Relaxed structures: I4/mmm In(101) on Pnma MoGe2(100)

6 cells of In(101) on 2 of MoGe2(100), with [11-1] along [010]; the film is strained by +3.9% and −0.5% in the plane and −2.7% along its normal. The learned potential PET-MAD placed the film on the substrate, for up to three pairs of terminations. DFT then relaxed up to 6 Å on each side of the interface, with the rest of the substrate held and the rest of the film rigid, and the same atoms of each slab alone.

The interface (Ge32In30Mo16), relaxed in r2SCAN+rVV10:
78
Lattice="3.4513 0 0 0 17.1209 0 0 0 38.4" pbc="T T F"
Ge 0.867 7.589 7.168
Ge 0.867 16.15 7.168
Ge 0.858 3.915 7.449
Ge 0.858 12.476 7.449
Mo 2.585 5.75 8.209
Mo 2.585 14.31 8.209
Mo 0.863 1.462 8.295
Mo 0.863 10.022 8.295
Ge 2.591 8.208 8.917
Ge 2.591 16.768 8.917
Ge 2.588 3.132 9.345
Ge 2.588 11.693 9.345
Ge 0.862 5.39 10.128
Ge 0.862 13.951 10.128
Ge 0.864 0.339 10.623
Ge 0.864 8.9 10.623
Mo 2.589 7.077 11.348
Mo 2.589 15.637 11.348
Mo 0.862 2.801 11.373
Mo 0.862 11.362 11.373
Ge 2.588 4.621 12.066
Ge 2.588 13.182 12.066
Ge 2.588 1.124 12.509
Ge 2.588 9.684 12.509
Ge 0.863 7.437 13.312
Ge 0.863 15.997 13.312
Ge 0.865 3.937 13.779
Ge 0.861 12.497 13.779
Mo 0.864 1.463 14.498
Mo 2.592 5.748 14.497
Mo 0.863 10.024 14.498
Mo 2.586 14.308 14.497
Ge 2.592 8.208 15.229
Ge 2.586 16.768 15.229
Ge 2.594 3.154 15.654
Ge 2.584 11.714 15.654
Ge 0.873 5.407 16.5
Ge 0.854 13.967 16.499
Ge 0.858 0.33 16.968
Ge 0.87 8.89 16.967
Mo 0.88 2.829 17.612
Mo 2.601 7.076 17.639
Mo 0.849 11.39 17.612
Mo 2.578 15.635 17.638
Ge 2.601 4.584 18.436
Ge 2.579 13.144 18.436
Ge 2.59 1.138 18.774
Ge 2.59 9.699 18.773
In 0.867 6.972 19.946
In 0.864 15.53 19.944
In 0.857 3.318 20.488
In 0.877 11.872 20.489
In 2.989 0.794 21.622
In 2.21 9.35 21.627
In 2.495 5.367 22.128
In 2.697 13.924 22.127
In 1.569 2.801 23.58
In 0.373 7.625 23.598
In 0.2 11.361 23.584
In 1.379 16.188 23.592
In 1.756 0.803 26.1
In 0.031 3.657 26.1
In 1.756 6.511 26.1
In 0.031 9.364 26.1
In 1.756 12.217 26.1
In 0.031 15.071 26.1
In 0.053 1.744 28.66
In 1.778 4.598 28.66
In 0.053 7.451 28.66
In 1.778 10.305 28.66
In 0.053 13.158 28.66
In 1.778 16.012 28.66
In 1.798 2.659 31.317
In 0.072 5.512 31.317
In 1.798 8.366 31.317
In 0.072 11.219 31.317
In 1.798 14.072 31.317
In 0.072 16.926 31.317

The strained slab of I4/mmm In(101) alone (In30), relaxed in r2SCAN+rVV10:
30
Lattice="3.4513 0 0 0 17.1209 0 0 0 24" pbc="T T F"
In 0.035 1.8 6.79
In 1.76 4.653 6.79
In 0.035 7.507 6.79
In 1.76 10.36 6.79
In 0.035 13.214 6.79
In 1.76 16.067 6.79
In 1.768 2.716 9.444
In 0.042 5.569 9.444
In 1.768 8.423 9.444
In 0.042 11.276 9.444
In 1.768 14.13 9.444
In 0.042 16.983 9.444
In 1.783 0.802 11.993
In 0.057 3.656 11.993
In 1.783 6.509 11.993
In 0.057 9.363 11.993
In 1.783 12.216 11.993
In 0.057 15.07 11.993
In 0.079 1.743 14.553
In 1.804 4.597 14.553
In 0.079 7.45 14.553
In 1.804 10.304 14.553
In 0.079 13.157 14.553
In 1.804 16.011 14.553
In 1.824 2.657 17.21
In 0.099 5.511 17.21
In 1.824 8.364 17.21
In 0.099 11.218 17.21
In 1.824 14.071 17.21
In 0.099 16.925 17.21
